Relaxed structures from a DFT study of interstitial O at the asymmetric 35.4° grain boundary (1 -4 1)/(-11 -4 5) (Σ27) in bcc Mo

They can include metastable forms and reference structures, such as a clean host or a free molecule. Learned potentials proposed many of the starting structures, and made any amorphous part.

The boundary with its guests taken out again (Mo248), relaxed in r2SCAN:
248
Lattice="10.4499 0 -0.0103 0.475 12.0915 -0.0069 -4.5117 2.2412 31.1528" pbc="T T T"
Mo 3.099 3.474 0.323
Mo 8.324 3.474 0.323
Mo 4.978 7.496 0.408
Mo 10.203 7.496 0.408
Mo 1.662 11.531 0.382
Mo 6.887 11.531 0.382
Mo 0.249 2.351 1.079
Mo 5.474 2.351 1.079
Mo 2.128 6.385 1.133
Mo 7.353 6.385 1.134
Mo 4.036 10.399 1.165
Mo 9.261 10.399 1.165
Mo 2.615 1.228 1.817
Mo 7.84 1.229 1.817
Mo 4.501 5.269 1.83
Mo 9.726 5.269 1.83
Mo 1.173 9.283 1.912
Mo 6.398 9.283 1.912
Mo 1.657 4.154 2.531
Mo 6.882 4.154 2.531
Mo 0.243 12.2 2.594
Mo 5.468 12.2 2.594
Mo 3.537 8.167 2.657
Mo 8.762 8.167 2.657
Mo 4.05 3.038 3.269
Mo 9.275 3.038 3.269
Mo 0.669 7.054 3.383
Mo 5.894 7.054 3.383
Mo 2.61 11.07 3.358
Mo 7.835 11.07 3.358
Mo 1.254 1.907 4.022
Mo 6.479 1.906 4.022
Mo 3.042 5.966 4.093
Mo 8.267 5.966 4.093
Mo 4.99 9.926 4.161
Mo 10.214 9.926 4.161
Mo 3.598 0.808 4.757
Mo 8.823 0.808 4.757
Mo 0.169 4.824 4.756
Mo 5.394 4.824 4.756
Mo 2.07 8.775 4.935
Mo 7.295 8.776 4.935
Mo 2.645 3.859 5.411
Mo 7.87 3.859 5.412
Mo 1.246 11.778 5.525
Mo 6.472 11.779 5.525
Mo 4.413 7.626 5.712
Mo 9.638 7.627 5.712
Mo -0.041 2.573 6.113
Mo 5.184 2.573 6.113
Mo 3.474 10.494 6.247
Mo 8.7 10.495 6.247
Mo 1.342 6.303 6.421
Mo 6.567 6.302 6.421
Mo 2.624 2.152 7.111
Mo 7.848 2.153 7.11
Mo 0.867 9.748 7.341
Mo 6.092 9.748 7.342
Mo -0.392 12.25 7.528
Mo 4.833 12.249 7.527
Mo 3.985 5.142 7.595
Mo 9.208 5.141 7.595
Mo 2.73 7.793 7.787
Mo 7.954 7.793 7.787
Mo 0.037 2.936 8.495
Mo 5.262 2.935 8.495
Mo 1.937 12.541 8.565
Mo 7.162 12.541 8.565
Mo -0.23 7.956 8.891
Mo 4.995 7.956 8.891
Mo 3.418 10.339 8.913
Mo 8.643 10.339 8.913
Mo 1.138 5.677 9.138
Mo 6.363 5.676 9.138
Mo 2.464 3.401 9.509
Mo 7.689 3.401 9.509
Mo -1.372 1.085 9.875
Mo 3.853 1.085 9.875
Mo 0.577 10.808 10.035
Mo 5.802 10.807 10.035
Mo 2.021 8.523 10.248
Mo 7.246 8.523 10.248
Mo 3.473 6.23 10.394
Mo 8.698 6.23 10.394
Mo -0.387 3.96 10.758
Mo 4.838 3.959 10.758
Mo 1.033 1.578 11.05
Mo 6.258 1.577 11.05
Mo 2.938 11.36 11.298
Mo 8.163 11.359 11.298
Mo -0.826 9.03 11.49
Mo 4.399 9.03 11.49
Mo 0.602 6.745 11.682
Mo 5.827 6.745 11.682
Mo 1.998 4.446 11.958
Mo 7.223 4.446 11.958
Mo 3.413 2.136 12.253
Mo 8.638 2.136 12.253
Mo 0.093 11.877 12.513
Mo 5.318 11.877 12.513
Mo 1.536 9.564 12.738
Mo 6.761 9.564 12.738
Mo 2.966 7.256 12.943
Mo 8.191 7.256 12.943
Mo -0.846 4.977 13.2
Mo 4.379 4.977 13.2
Mo 0.565 2.653 13.471
Mo 5.79 2.653 13.471
Mo 2.474 12.414 13.742
Mo 7.699 12.414 13.742
Mo -1.317 10.085 13.98
Mo 3.908 10.085 13.98
Mo 0.111 7.785 14.209
Mo 5.336 7.785 14.209
Mo 1.528 5.491 14.437
Mo 6.753 5.491 14.437
Mo 2.944 3.18 14.696
Mo 8.169 3.18 14.696
Mo -0.375 12.94 14.961
Mo 4.85 12.94 14.961
Mo 1.062 10.615 15.216
Mo 6.287 10.615 15.216
Mo 2.481 8.307 15.46
Mo 7.706 8.307 15.46
Mo -1.323 6.009 15.69
Mo 3.902 6.01 15.69
Mo 0.096 3.701 15.933
Mo 5.32 3.701 15.933
Mo 1.533 1.376 16.189
Mo 6.758 1.376 16.189
Mo -1.786 11.136 16.453
Mo 3.439 11.136 16.453
Mo -0.371 8.825 16.713
Mo 4.854 8.825 16.713
Mo 1.046 6.531 16.941
Mo 6.271 6.531 16.941
Mo 2.475 4.231 17.17
Mo 7.7 4.231 17.17
Mo -1.316 1.902 17.407
Mo 3.909 1.902 17.407
Mo 0.592 11.663 17.678
Mo 5.817 11.663 17.678
Mo 2.004 9.339 17.949
Mo 7.229 9.339 17.949
Mo -1.809 7.06 18.207
Mo 3.416 7.06 18.207
Mo -0.379 4.752 18.412
Mo 4.846 4.752 18.411
Mo 1.065 2.439 18.637
Mo 6.29 2.439 18.636
Mo -2.256 12.18 18.896
Mo 2.969 12.18 18.896
Mo -0.841 9.87 19.191
Mo 4.384 9.87 19.192
Mo 0.556 7.571 19.468
Mo 5.781 7.571 19.468
Mo 1.984 5.286 19.66
Mo 7.209 5.286 19.66
Mo -1.781 2.957 19.852
Mo 3.445 2.956 19.852
Mo 0.125 12.739 20.1
Mo 5.35 12.738 20.1
Mo 1.544 10.357 20.392
Mo 6.769 10.356 20.392
Mo -2.315 8.086 20.755
Mo 2.909 8.086 20.755
Mo -0.864 5.793 20.901
Mo 4.361 5.793 20.901
Mo 0.58 3.509 21.114
Mo 5.805 3.508 21.114
Mo 2.53 13.231 21.274
Mo 7.754 13.231 21.274
Mo -1.306 10.915 21.64
Mo 3.919 10.915 21.64
Mo 0.02 8.64 22.012
Mo 5.245 8.64 22.012
Mo -2.26 3.977 22.237
Mo 2.965 3.977 22.237
Mo 1.388 6.36 22.258
Mo 6.613 6.36 22.258
Mo -0.779 1.775 22.584
Mo 4.446 1.775 22.585
Mo 1.121 11.381 22.654
Mo 6.346 11.38 22.654
Mo -1.571 6.523 23.363
Mo 3.653 6.523 23.363
Mo 1.549 2.067 23.622
Mo 6.774 2.066 23.622
Mo -2.825 9.175 23.554
Mo 2.397 9.174 23.555
Mo 0.29 4.568 23.808
Mo 5.516 4.568 23.808
Mo -1.466 12.164 24.039
Mo 3.758 12.164 24.039
Mo -0.184 8.014 24.729
Mo 5.041 8.013 24.729
Mo -2.317 3.821 24.903
Mo 2.908 3.822 24.902
Mo 1.198 11.743 25.037
Mo 6.423 11.743 25.036
Mo -3.255 6.689 25.437
Mo 1.97 6.69 25.437
Mo -0.089 2.537 25.625
Mo 5.136 2.538 25.624
Mo -1.488 10.457 25.738
Mo 3.737 10.457 25.738
Mo -0.912 5.54 26.215
Mo 4.313 5.541 26.215
Mo 0.989 9.492 26.394
Mo 6.214 9.492 26.394
Mo -2.44 13.508 26.393
Mo 2.784 13.508 26.392
Mo 1.393 4.39 26.988
Mo 6.618 4.39 26.979
Mo -1.884 8.35 27.057
Mo 3.341 8.35 27.057
Mo -0.097 12.41 27.128
Mo 5.128 12.41 27.127
Mo -1.453 3.246 27.792
Mo 3.772 3.246 27.791
Mo 0.489 7.262 27.767
Mo 5.714 7.262 27.767
Mo -2.892 11.278 27.881
Mo 2.333 11.278 27.881
Mo -2.38 6.149 28.493
Mo 2.845 6.149 28.493
Mo 0.915 2.116 28.555
Mo 6.14 2.116 28.555
Mo -0.499 10.162 28.618
Mo 4.726 10.162 28.619
Mo -0.016 5.033 29.238
Mo 5.209 5.033 29.238
Mo -3.344 9.047 29.32
Mo 1.881 9.047 29.32
Mo -1.457 13.088 29.332
Mo 3.768 13.088 29.332
Mo -2.878 3.917 29.985
Mo 2.347 3.917 29.985
Mo -0.97 7.931 30.016
Mo 4.255 7.931 30.016
Mo 0.908 11.965 30.071
Mo 6.133 11.965 30.071
Mo -3.82 6.82 30.742
Mo 1.405 6.82 30.742
Mo -0.505 2.785 30.768
Mo 4.72 2.785 30.768
Mo -1.941 10.842 30.826
Mo 3.284 10.842 30.826
